Relaxed structures from a DFT study of Sc in place of Al at the 180° domain wall on (21-30) in wurtzite AlN

They can include metastable forms and reference structures, such as a clean host or a free molecule. Learned potentials proposed many of the starting structures, and made any amorphous part.

The defect with the wall at one place (Al107N108Sc), relaxed in r2SCAN+rVV10:
216
Lattice="10.0516 0 0 0 8.0474 0 -0.0002 2.8696 26.946" pbc="T T T"
N 2.689 0.237 0.378
Al 4.59 0.248 0.382
N 7.713 0.239 0.381
Al 9.614 0.248 0.39
N 0.176 1.939 0.712
Al 2.078 1.927 0.713
N 5.199 1.94 0.709
Al 7.101 1.929 0.713
N 2.683 5.418 1.38
Al 4.592 5.42 1.387
N 7.708 5.42 1.381
Al 9.617 5.421 1.39
N 0.189 7.131 1.683
Al 2.064 7.126 1.671
N 5.214 7.132 1.679
Al 7.088 7.127 1.672
N 2.698 2.539 2.345
Al 4.578 2.536 2.34
N 7.723 2.54 2.346
Al 9.604 2.537 2.341
N 0.186 4.252 2.677
Al 2.067 4.258 2.669
N 5.211 4.253 2.675
Al 7.092 4.259 2.67
N 2.692 7.71 3.334
Al 4.581 7.711 3.339
N 7.717 7.71 3.335
Al 9.606 7.711 3.341
N 0.179 1.386 3.67
Al 2.07 1.384 3.67
N 5.205 1.386 3.669
Al 7.095 1.384 3.671
N 2.693 4.831 4.331
Al 4.581 4.83 4.334
N 7.718 4.831 4.331
Al 9.607 4.83 4.334
N 0.18 6.554 4.658
Al 2.071 6.556 4.658
N 5.205 6.555 4.658
Al 7.096 6.556 4.658
N 2.692 1.959 5.329
Al 4.584 1.958 5.329
N 7.718 1.959 5.329
Al 9.61 1.958 5.329
N 0.18 3.682 5.655
Al 2.069 3.683 5.653
N 5.205 3.683 5.656
Al 7.094 3.684 5.654
N 2.692 7.128 6.318
Al 4.582 7.13 6.317
N 7.718 7.128 6.317
Al 9.608 7.13 6.315
Al 2.068 0.802 6.648
Al 7.094 0.803 6.648
N 0.178 0.804 6.652
N 5.204 0.804 6.653
N 2.699 4.261 7.311
Al 4.58 4.255 7.318
N 7.724 4.261 7.312
Al 9.606 4.255 7.316
N 0.185 5.975 7.637
Al 2.066 5.977 7.646
N 5.21 5.975 7.641
Al 7.09 5.978 7.646
N 2.702 1.381 8.308
Al 4.577 1.387 8.317
N 7.727 1.382 8.309
Al 9.603 1.387 8.315
N 0.172 3.093 8.603
Al 2.081 3.093 8.599
N 5.196 3.095 8.607
Al 7.105 3.094 8.6
N 2.688 6.574 9.276
Al 4.59 6.585 9.274
N 7.712 6.576 9.275
Al 9.614 6.587 9.267
N 0.177 8.275 9.607
Al 2.078 8.265 9.605
N 5.2 8.276 9.611
Al 7.102 8.267 9.606
Al 0.272 3.694 10.351
N 2.174 3.684 10.352
Al 5.298 3.694 10.358
N 7.198 3.685 10.353
Al 2.787 5.374 10.684
N 4.688 5.386 10.683
Al 7.811 5.376 10.682
N 9.713 5.385 10.669
Al 0.269 8.867 11.358
N 2.178 8.865 11.357
Al 5.295 8.867 11.364
N 7.203 8.866 11.356
Al 2.798 2.526 11.646
Al 7.823 2.527 11.646
N 9.698 2.53 11.646
N 4.673 2.532 11.657
Al 0.286 5.985 12.292
N 2.166 5.986 12.316
Al 5.309 5.983 12.313
N 7.188 5.986 12.314
Al 2.796 7.705 12.647
Al 7.819 7.704 12.645
N 9.702 7.695 12.643
N 4.677 7.699 12.655
Al 0.278 3.109 13.305
N 2.169 3.108 13.311
Al 5.307 3.111 13.318
N 7.197 3.11 13.312
Al 2.791 4.831 13.643
N 4.68 4.834 13.643
Al 7.82 4.834 13.639
N 9.71 4.838 13.609
Al 0.282 8.267 14.3
N 2.17 8.274 14.311
Al 5.306 8.277 14.314
N 7.195 8.275 14.308
N 9.709 1.936 14.612
Al 2.79 1.954 14.635
N 4.681 1.954 14.638
Al 7.817 1.953 14.634
Al 0.278 5.41 15.261
N 2.172 5.404 15.306
Al 5.307 5.413 15.297
N 7.187 5.418 15.291
Al 2.789 7.131 15.643
N 4.678 7.132 15.642
Al 7.818 7.133 15.638
N 9.714 7.131 15.641
Al 0.279 2.521 16.261
N 2.173 2.535 16.298
Al 5.306 2.522 16.299
N 7.187 2.517 16.296
N 9.651 4.218 16.489
Al 7.788 4.248 16.603
Al 2.832 4.253 16.622
N 4.718 4.255 16.626
Al 0.277 7.743 17.297
N 2.171 7.705 17.307
Al 5.307 7.714 17.297
N 7.189 7.714 17.291
Al 2.787 9.435 17.636
N 4.675 9.433 17.635
Al 7.821 9.435 17.632
N 9.715 9.467 17.628
Sc 0.252 4.827 18.296
N 2.311 4.829 18.299
Al 5.313 4.829 18.3
N 7.232 4.828 18.299
Al 2.831 6.569 18.636
N 4.718 6.567 18.637
Al 7.789 6.586 18.641
N 9.655 6.7 18.663
Al 0.274 9.974 19.324
N 2.17 10.003 19.303
Al 5.306 9.989 19.299
N 7.189 9.982 19.297
Al 2.831 3.67 19.642
N 4.718 3.672 19.639
N 9.652 3.59 19.747
Al 7.788 3.659 19.656
Al 0.279 7.146 20.323
N 2.173 7.126 20.294
Al 5.306 7.131 20.308
N 7.187 7.13 20.314
Al 2.79 8.853 20.635
N 4.678 8.854 20.635
Al 7.821 8.851 20.639
N 9.71 8.849 20.667
Al 0.277 4.234 21.336
N 2.172 4.248 21.292
Al 5.306 4.253 21.305
N 7.187 4.255 21.311
Al 2.789 5.975 21.626
N 4.678 5.976 21.628
Al 7.819 5.975 21.63
N 9.713 5.969 21.632
Al 0.278 9.43 22.316
N 2.17 9.426 22.298
Al 5.303 9.427 22.295
N 7.195 9.429 22.297
Al 2.794 3.103 22.625
N 4.68 3.104 22.627
Al 7.821 3.105 22.63
N 9.708 3.1 22.664
Al 0.279 6.55 23.293
N 2.169 6.548 23.287
N 7.197 6.549 23.29
Al 5.305 6.551 23.285
Al 2.795 8.27 23.617
N 4.684 8.274 23.621
Al 7.819 8.272 23.619
N 9.708 8.27 23.632
Al 0.285 3.678 24.31
N 2.166 3.683 24.284
Al 5.307 3.677 24.289
N 7.188 3.683 24.287
Al 2.798 5.4 24.618
N 4.678 5.397 24.612
Al 7.822 5.399 24.621
N 9.703 5.398 24.62
N 2.161 8.85 25.278
Al 0.285 8.855 25.294
Al 5.312 8.856 25.286
N 7.187 8.851 25.28
Al 2.784 10.562 25.572
N 4.692 10.564 25.578
Al 7.809 10.563 25.575
N 9.718 10.561 25.591
N 2.175 5.996 26.249
Al 5.298 6.008 26.246
Al 0.272 6.009 26.251
N 7.2 5.997 26.25
Al 2.786 7.687 26.576
N 4.686 7.698 26.58
Al 7.811 7.688 26.578
N 9.712 7.697 26.586

The defect with the wall at one place (Al107N108Sc), relaxed in r2SCAN+rVV10:
216
Lattice="10.0516 0 0 0 8.0474 0 -0.0002 2.8696 26.946" pbc="T T T"
N 2.693 0.238 0.365
Al 4.594 0.248 0.37
N 7.718 0.237 0.365
Al 9.62 0.247 0.364
N 0.178 1.939 0.681
Al 2.08 1.93 0.695
N 5.204 1.94 0.696
Al 7.105 1.927 0.697
N 2.688 5.42 1.369
Al 4.596 5.42 1.377
N 7.713 5.418 1.369
Al 9.623 5.42 1.371
N 0.194 7.131 1.658
Al 2.068 7.128 1.658
N 5.218 7.133 1.669
Al 7.093 7.127 1.659
N 2.703 2.54 2.326
Al 4.582 2.537 2.325
N 7.725 2.54 2.329
Al 9.605 2.538 2.304
N 0.189 4.248 2.656
Al 2.072 4.257 2.657
N 5.214 4.253 2.667
Al 7.095 4.258 2.659
N 2.694 7.711 3.325
Al 4.584 7.712 3.33
N 7.722 7.709 3.323
Al 9.613 7.71 3.317
N 0.182 1.391 3.621
Al 2.072 1.387 3.652
N 5.211 1.387 3.655
Al 7.1 1.385 3.656
N 2.696 4.829 4.32
Al 4.585 4.83 4.326
N 7.721 4.828 4.324
Al 9.609 4.82 4.313
N 0.182 6.536 4.625
Al 2.074 6.553 4.647
Al 7.101 6.555 4.648
N 5.21 6.555 4.651
N 2.704 1.971 5.304
Al 4.584 1.967 5.309
N 7.719 1.957 5.319
Al 9.614 1.963 5.274
N 0.177 3.685 5.654
Al 2.073 3.686 5.651
N 5.213 3.686 5.655
Al 7.102 3.684 5.655
N 2.704 7.118 6.309
Al 4.585 7.122 6.312
N 7.718 7.136 6.311
Al 9.612 7.122 6.274
N 0.24 0.771 6.502
Al 2.104 0.801 6.617
N 5.172 0.808 6.639
Al 7.058 0.806 6.634
N 2.701 4.268 7.304
Al 4.583 4.267 7.31
N 7.72 4.258 7.32
Al 9.614 4.296 7.31
N 0.176 6.021 7.641
Al 2.07 5.988 7.645
N 5.215 5.987 7.648
Al 7.104 5.989 7.648
N 2.659 1.381 8.312
Al 4.577 1.383 8.313
N 7.578 1.382 8.312
Sc 9.636 1.38 8.309
N 5.172 3.12 8.649
Al 7.059 3.123 8.649
Al 2.102 3.139 8.654
N 0.236 3.252 8.675
N 2.701 6.535 9.31
Al 4.584 6.543 9.312
Al 9.617 6.527 9.336
N 7.721 6.557 9.315
Al 2.102 8.26 9.669
N 5.172 8.273 9.652
Al 7.059 8.271 9.655
N 0.239 8.191 9.759
N 2.704 3.683 10.327
Al 4.585 3.685 10.322
N 7.718 3.679 10.307
Al 9.612 3.699 10.336
N 5.213 5.407 10.648
Al 7.101 5.406 10.648
N 0.181 5.403 10.68
Al 2.069 5.404 10.652
N 7.719 8.848 11.305
Al 9.614 8.834 11.349
N 2.704 8.856 11.323
Al 4.584 8.854 11.318
N 0.178 2.522 11.644
Al 2.072 2.529 11.643
N 5.213 2.53 11.64
Al 7.101 2.528 11.639
N 2.696 5.982 12.31
Al 4.588 5.981 12.308
N 7.72 5.979 12.31
Al 9.613 5.983 12.329
Al 2.07 7.705 12.643
N 5.21 7.705 12.639
Al 7.097 7.704 12.638
N 0.182 7.701 12.677
N 2.694 3.103 13.302
Al 4.585 3.104 13.299
N 7.721 3.101 13.299
Al 9.612 3.103 13.306
N 0.182 4.823 13.645
Al 2.071 4.826 13.632
N 5.206 4.827 13.634
Al 7.096 4.824 13.631
N 2.703 8.284 14.3
Al 4.583 8.278 14.302
N 7.725 8.284 14.297
Al 9.606 8.278 14.323
N 0.188 1.951 14.633
Al 2.069 1.953 14.634
N 5.213 1.951 14.625
Al 7.093 1.953 14.631
N 2.704 5.405 15.293
Al 4.579 5.41 15.299
N 7.729 5.403 15.291
Al 9.605 5.408 15.307
N 0.172 7.114 15.604
Al 2.082 7.116 15.588
N 5.199 7.117 15.591
Al 7.107 7.115 15.585
N 7.716 2.549 16.262
N 2.691 2.551 16.263
Al 4.593 2.561 16.259
Al 9.619 2.562 16.264
Al 2.08 4.242 16.59
Al 7.105 4.241 16.589
N 0.179 4.251 16.599
N 5.204 4.251 16.593
Al 0.277 7.718 17.349
N 2.178 7.71 17.34
Al 5.301 7.718 17.341
N 7.202 7.707 17.337
Al 2.79 9.4 17.672
N 4.692 9.41 17.668
Al 7.813 9.398 17.672
N 9.716 9.409 17.671
Al 0.274 4.843 18.349
N 2.183 4.843 18.34
Al 5.299 4.843 18.345
N 7.208 4.841 18.339
Al 7.827 6.549 18.63
Al 2.803 6.55 18.631
N 4.678 6.555 18.638
N 9.702 6.554 18.642
Al 0.287 10.007 19.3
N 2.168 10.01 19.305
Al 5.313 10.007 19.299
N 7.194 10.009 19.304
Al 2.799 3.682 19.629
N 4.68 3.675 19.634
Al 7.824 3.681 19.628
N 9.706 3.676 19.636
Al 0.285 7.134 20.3
N 2.174 7.133 20.294
Al 5.311 7.134 20.298
N 7.2 7.133 20.293
Al 2.796 8.855 20.629
N 4.686 8.856 20.628
Al 7.822 8.854 20.629
N 9.712 8.856 20.628
Al 0.284 4.253 21.293
N 2.173 4.255 21.29
Al 5.31 4.253 21.293
N 7.198 4.254 21.29
Al 2.795 5.979 21.617
N 4.686 5.978 21.617
Al 7.82 5.979 21.616
N 9.712 5.977 21.617
Al 0.281 9.428 22.288
N 2.173 9.43 22.288
Al 5.307 9.428 22.288
N 7.199 9.429 22.288
Al 2.797 3.107 22.612
N 4.686 3.106 22.615
Al 7.822 3.107 22.612
N 9.711 3.105 22.614
Al 0.283 6.553 23.274
N 2.174 6.552 23.276
Al 5.309 6.553 23.275
N 7.199 6.551 23.276
Al 2.797 8.273 23.607
N 4.687 8.274 23.612
Al 7.823 8.273 23.607
N 9.713 8.274 23.611
Al 0.285 3.678 24.275
N 2.167 3.684 24.271
Al 5.311 3.678 24.276
N 7.192 3.684 24.27
Al 2.801 5.401 24.604
N 4.681 5.398 24.6
Al 7.826 5.4 24.604
N 9.706 5.398 24.596
Al 0.289 8.857 25.274
N 2.164 8.853 25.267
Al 5.314 8.857 25.276
N 7.189 8.851 25.267
Al 2.786 10.564 25.559
N 4.695 10.565 25.566
Al 7.81 10.563 25.558
N 9.719 10.564 25.561
Al 0.278 6.01 26.226
N 2.18 6 26.233
Al 5.301 6.008 26.233
N 7.203 5.997 26.235
Al 2.789 7.69 26.564
N 4.691 7.699 26.57
Al 7.813 7.688 26.564
N 9.714 7.698 26.565

The defect with the wall at one place (Al107N108Sc), relaxed in r2SCAN+rVV10:
216
Lattice="10.0516 0 0 0 8.0474 0 -0.0002 2.8696 26.946" pbc="T T T"
N 2.691 0.238 0.37
Al 4.592 0.248 0.374
N 7.716 0.238 0.371
Al 9.617 0.248 0.374
N 0.177 1.939 0.702
Al 2.079 1.928 0.705
N 5.202 1.939 0.703
Al 7.104 1.928 0.706
N 2.686 5.419 1.372
Al 4.595 5.42 1.379
N 7.711 5.419 1.373
Al 9.62 5.42 1.378
N 0.191 7.132 1.67
Al 2.066 7.127 1.662
N 5.216 7.132 1.671
Al 7.091 7.127 1.663
N 2.7 2.539 2.337
Al 4.581 2.536 2.333
N 7.726 2.539 2.338
Al 9.606 2.536 2.331
N 0.188 4.252 2.663
Al 2.07 4.258 2.66
N 5.214 4.252 2.667
Al 7.095 4.258 2.661
N 2.694 7.709 3.326
Al 4.583 7.71 3.332
N 7.72 7.709 3.327
Al 9.609 7.71 3.33
N 0.182 1.384 3.658
Al 2.072 1.383 3.662
N 5.207 1.385 3.661
Al 7.098 1.383 3.663
N 2.696 4.831 4.321
Al 4.584 4.83 4.325
N 7.721 4.832 4.322
Al 9.61 4.831 4.319
N 0.182 6.554 4.648
Al 2.074 6.556 4.65
N 5.207 6.554 4.652
Al 7.1 6.556 4.651
N 2.695 1.957 5.321
Al 4.587 1.956 5.322
N 7.721 1.958 5.322
Al 9.613 1.956 5.318
N 0.183 3.681 5.635
Al 2.072 3.683 5.642
N 5.209 3.681 5.646
Al 7.097 3.683 5.643
N 2.695 7.127 6.311
Al 4.586 7.129 6.311
N 7.72 7.127 6.312
Al 9.611 7.129 6.307
N 0.18 0.803 6.641
Al 2.069 0.801 6.64
N 5.209 0.803 6.646
Al 7.099 0.803 6.644
N 2.705 4.261 7.299
Al 4.583 4.255 7.307
N 7.726 4.26 7.302
Al 9.608 4.254 7.291
N 0.187 5.968 7.627
Al 2.067 5.975 7.638
N 5.213 5.973 7.638
Al 7.094 5.976 7.641
N 2.707 1.379 8.299
Al 4.58 1.384 8.309
N 7.729 1.383 8.309
Al 9.607 1.387 8.308
N 0.188 3.096 8.565
Al 2.092 3.092 8.587
N 5.193 3.094 8.599
Al 7.103 3.097 8.592
N 2.687 6.566 9.272
Al 4.587 6.579 9.271
N 7.717 6.573 9.271
Al 9.617 6.576 9.259
N 0.192 8.256 9.578
Al 2.088 8.261 9.595
N 5.196 8.271 9.605
Al 7.099 8.262 9.603
Al 0.266 3.701 10.305
N 2.173 3.681 10.348
Al 5.295 3.703 10.347
N 7.184 3.703 10.34
Al 2.778 5.376 10.69
N 4.679 5.389 10.69
Al 7.81 5.382 10.689
N 9.718 5.391 10.687
Al 0.264 8.855 11.319
N 2.179 8.869 11.35
Al 5.291 8.856 11.361
N 7.187 8.852 11.357
N 9.636 2.491 11.495
Al 2.832 2.524 11.633
N 4.704 2.531 11.647
Al 7.79 2.519 11.614
Al 0.279 6.023 12.316
N 2.163 5.987 12.329
Al 5.309 5.993 12.315
N 7.183 5.998 12.315
Al 2.785 7.713 12.654
N 4.665 7.704 12.662
Al 7.82 7.713 12.655
N 9.705 7.74 12.654
Sc 0.25 3.106 13.31
N 2.308 3.108 13.317
Al 5.313 3.11 13.323
N 7.232 3.107 13.317
Al 2.829 4.846 13.658
N 4.717 4.846 13.658
Al 7.787 4.863 13.664
N 9.654 4.978 13.683
Al 0.273 8.251 14.348
N 2.168 8.279 14.325
Al 5.306 8.265 14.325
N 7.187 8.259 14.322
Al 2.826 1.948 14.661
N 4.716 1.949 14.659
Al 7.786 1.937 14.675
N 9.653 1.87 14.763
Al 0.278 5.422 15.344
N 2.172 5.403 15.315
Al 5.304 5.408 15.33
N 7.185 5.407 15.336
Al 2.787 7.13 15.656
N 4.676 7.13 15.657
Al 7.819 7.128 15.661
N 9.708 7.126 15.688
N 2.171 2.524 16.314
Al 5.305 2.53 16.326
N 7.186 2.531 16.332
Al 0.276 2.512 16.356
Al 2.788 4.252 16.647
N 4.676 4.254 16.649
N 9.712 4.247 16.653
Al 7.818 4.252 16.651
Al 0.278 7.708 17.335
N 2.168 7.703 17.317
Al 5.303 7.705 17.315
N 7.193 7.706 17.317
Al 2.791 9.426 17.65
N 4.679 9.427 17.649
Al 7.818 9.428 17.655
N 9.707 9.424 17.685
Al 0.278 4.828 18.314
N 2.168 4.828 18.307
Al 5.304 4.829 18.308
N 7.195 4.829 18.31
Al 2.792 6.552 18.642
N 4.682 6.553 18.641
Al 7.816 6.553 18.643
N 9.707 6.549 18.651
Al 0.281 10.003 19.328
N 2.171 10.003 19.309
Al 5.304 10.002 19.307
N 7.193 10.003 19.312
Al 2.793 3.68 19.635
N 4.682 3.68 19.634
Al 7.817 3.679 19.637
N 9.707 3.68 19.642
Al 0.279 7.127 20.307
N 2.17 7.128 20.3
Al 5.305 7.128 20.299
N 7.195 7.129 20.302
N 9.708 8.849 20.645
Al 2.793 8.852 20.634
N 4.683 8.851 20.633
Al 7.818 8.852 20.636
Al 0.279 4.255 21.298
N 2.17 4.255 21.293
Al 5.305 4.254 21.293
N 7.195 4.255 21.295
Al 2.793 5.978 21.626
N 4.683 5.977 21.625
Al 7.818 5.978 21.627
N 9.708 5.977 21.63
Al 0.279 9.426 22.3
N 2.171 9.428 22.293
Al 5.304 9.427 22.293
N 7.195 9.428 22.295
Al 2.794 3.106 22.616
N 4.683 3.105 22.618
Al 7.82 3.105 22.617
N 9.709 3.105 22.621
Al 0.28 6.553 23.285
N 2.171 6.551 23.284
Al 5.306 6.552 23.282
N 7.196 6.551 23.285
Al 2.795 8.273 23.613
N 4.684 8.274 23.617
Al 7.821 8.273 23.614
N 9.71 8.273 23.622
Al 0.283 3.678 24.282
N 2.165 3.683 24.274
Al 5.309 3.678 24.28
N 7.19 3.684 24.275
Al 2.798 5.399 24.612
N 4.678 5.396 24.607
Al 7.823 5.399 24.613
N 9.704 5.396 24.609
Al 0.287 8.857 25.283
N 2.162 8.852 25.273
Al 5.312 8.857 25.281
N 7.187 8.852 25.274
Al 2.784 10.564 25.564
N 4.693 10.565 25.57
Al 7.809 10.564 25.564
N 9.718 10.565 25.571
Al 0.274 6.008 26.24
N 2.176 5.997 26.242
Al 5.299 6.007 26.239
N 7.202 5.997 26.243
Al 2.787 7.688 26.569
N 4.688 7.698 26.573
Al 7.812 7.688 26.569
N 9.713 7.697 26.573

The defect with the wall at one place (Al107N108Sc), relaxed in r2SCAN+rVV10:
216
Lattice="10.0516 0 0 0 8.0474 0 -0.0002 2.8696 26.946" pbc="T T T"
N 2.689 0.238 0.371
Al 4.59 0.248 0.374
N 7.714 0.238 0.371
Al 9.616 0.248 0.375
N 0.175 1.939 0.701
Al 2.078 1.928 0.704
N 5.2 1.94 0.701
Al 7.103 1.929 0.704
N 2.684 5.419 1.373
Al 4.593 5.42 1.379
N 7.709 5.419 1.372
Al 9.618 5.42 1.379
N 0.189 7.132 1.67
Al 2.064 7.126 1.663
N 5.215 7.132 1.671
Al 7.09 7.127 1.663
N 2.698 2.539 2.336
Al 4.579 2.537 2.331
N 7.724 2.54 2.336
Al 9.604 2.537 2.33
N 0.186 4.253 2.666
Al 2.068 4.259 2.662
N 5.211 4.253 2.668
Al 7.093 4.259 2.661
N 2.692 7.708 3.327
Al 4.581 7.711 3.332
N 7.718 7.709 3.326
Al 9.607 7.71 3.331
N 0.18 1.385 3.656
Al 2.07 1.383 3.66
N 5.205 1.385 3.658
Al 7.096 1.384 3.66
N 2.693 4.831 4.324
Al 4.581 4.832 4.326
N 7.718 4.833 4.322
Al 9.607 4.832 4.322
N 0.179 6.555 4.651
Al 2.072 6.556 4.653
N 5.205 6.556 4.653
Al 7.097 6.557 4.651
N 2.693 1.958 5.316
Al 4.583 1.957 5.316
N 7.719 1.959 5.316
Al 9.609 1.956 5.314
N 0.181 3.679 5.638
Al 2.071 3.681 5.647
N 5.205 3.681 5.646
Al 7.095 3.683 5.644
N 2.692 7.13 6.316
Al 4.585 7.131 6.315
N 7.718 7.132 6.313
Al 9.61 7.13 6.313
N 0.179 0.808 6.638
Al 2.067 0.808 6.638
N 5.207 0.808 6.641
Al 7.096 0.809 6.64
N 2.692 4.252 7.306
Al 4.58 4.257 7.302
N 7.718 4.256 7.3
Al 9.608 4.254 7.288
N 0.178 5.972 7.634
Al 2.067 5.973 7.635
N 5.205 5.978 7.64
Al 7.094 5.977 7.633
N 2.699 1.386 8.296
Al 4.579 1.382 8.302
N 7.726 1.389 8.301
Al 9.61 1.379 8.304
N 0.186 3.104 8.608
Al 2.068 3.103 8.638
N 5.207 3.102 8.622
Al 7.083 3.107 8.623
N 2.7 6.544 9.3
Al 4.573 6.56 9.303
N 7.729 6.559 9.293
Al 9.605 6.551 9.298
N 0.189 8.248 9.573
Al 2.093 8.26 9.584
N 5.19 8.269 9.594
Al 7.101 8.268 9.588
Al 9.581 3.72 10.219
N 2.702 3.692 10.271
Al 4.608 3.717 10.26
N 7.679 3.719 10.253
N 0.172 5.395 10.609
Al 2.08 5.38 10.604
N 5.192 5.414 10.605
Al 7.092 5.409 10.596
N 7.188 8.844 11.345
Al 0.275 8.851 11.313
N 2.183 8.857 11.342
Al 5.299 8.857 11.35
N 9.656 2.462 11.539
Al 7.777 2.499 11.648
Al 2.839 2.489 11.674
N 4.737 2.518 11.668
N 7.197 6.005 12.345
Al 0.266 6.03 12.356
N 2.179 5.987 12.357
Al 5.297 6.004 12.359
Al 2.792 7.702 12.649
Al 7.828 7.707 12.647
N 4.666 7.711 12.659
N 9.707 7.74 12.652
Sc 0.262 3.111 13.307
N 2.311 3.105 13.322
Al 5.322 3.11 13.32
N 7.228 3.111 13.322
Al 2.834 4.843 13.654
N 4.712 4.839 13.662
Al 7.791 4.864 13.66
N 9.648 4.973 13.69
Al 0.277 8.256 14.347
N 2.171 8.28 14.32
Al 5.31 8.271 14.324
N 7.192 8.263 14.317
Al 2.831 1.945 14.667
Al 7.792 1.938 14.678
N 4.719 1.953 14.661
N 9.657 1.873 14.763
Al 0.281 5.422 15.348
N 2.174 5.399 15.315
Al 5.307 5.407 15.334
N 7.187 5.405 15.336
Al 2.789 7.128 15.652
N 4.678 7.13 15.653
Al 7.821 7.128 15.656
N 9.71 7.127 15.685
N 2.173 2.524 16.316
Al 5.308 2.531 16.328
N 7.189 2.532 16.333
Al 0.278 2.512 16.356
Al 2.79 4.252 16.648
N 9.713 4.247 16.654
N 4.678 4.253 16.651
Al 7.819 4.253 16.652
Al 0.28 7.708 17.334
N 2.17 7.702 17.315
Al 5.305 7.704 17.313
N 7.195 7.706 17.315
N 4.681 9.426 17.649
Al 2.793 9.425 17.651
Al 7.82 9.427 17.655
N 9.709 9.423 17.685
Al 0.279 4.828 18.316
N 2.169 4.828 18.308
Al 5.306 4.829 18.309
N 7.197 4.829 18.311
N 9.708 6.55 18.65
Al 2.793 6.552 18.641
N 4.684 6.553 18.639
Al 7.818 6.554 18.642
Al 0.282 10.003 19.328
N 2.172 10.002 19.31
Al 5.305 10.002 19.308
N 7.194 10.003 19.311
Al 2.794 3.68 19.635
N 4.683 3.679 19.635
Al 7.818 3.679 19.637
N 9.708 3.68 19.642
Al 0.279 7.128 20.306
N 2.17 7.128 20.3
Al 5.306 7.128 20.299
N 7.196 7.129 20.3
N 9.708 8.849 20.645
Al 2.794 8.851 20.634
N 4.683 8.851 20.633
Al 7.818 8.852 20.636
Al 0.28 4.255 21.298
N 2.17 4.255 21.293
Al 5.305 4.254 21.293
N 7.195 4.255 21.295
Al 2.793 5.978 21.625
N 4.683 5.977 21.624
Al 7.818 5.978 21.626
N 9.708 5.977 21.63
Al 0.279 9.426 22.3
N 2.171 9.428 22.294
Al 5.304 9.427 22.293
N 7.196 9.428 22.294
Al 2.794 3.105 22.616
N 4.683 3.105 22.618
Al 7.82 3.105 22.617
N 9.709 3.105 22.622
Al 0.28 6.553 23.285
N 2.17 6.551 23.284
Al 5.306 6.552 23.281
N 7.196 6.551 23.284
Al 2.795 8.272 23.613
N 4.684 8.274 23.617
Al 7.82 8.273 23.614
N 9.709 8.273 23.622
Al 0.282 3.678 24.282
N 2.164 3.684 24.275
Al 5.308 3.678 24.28
N 7.19 3.684 24.275
Al 2.797 5.399 24.612
N 4.678 5.397 24.606
Al 7.823 5.399 24.612
N 9.703 5.396 24.608
Al 0.286 8.857 25.283
N 2.161 8.852 25.274
Al 5.311 8.857 25.281
N 7.186 8.852 25.274
Al 2.783 10.564 25.564
N 4.692 10.565 25.57
Al 7.809 10.564 25.564
N 9.718 10.565 25.572
Al 0.273 6.008 26.239
N 2.175 5.997 26.241
Al 5.298 6.008 26.238
N 7.2 5.997 26.241
Al 2.786 7.688 26.57
N 4.687 7.698 26.573
Al 7.811 7.688 26.569
N 9.712 7.698 26.574
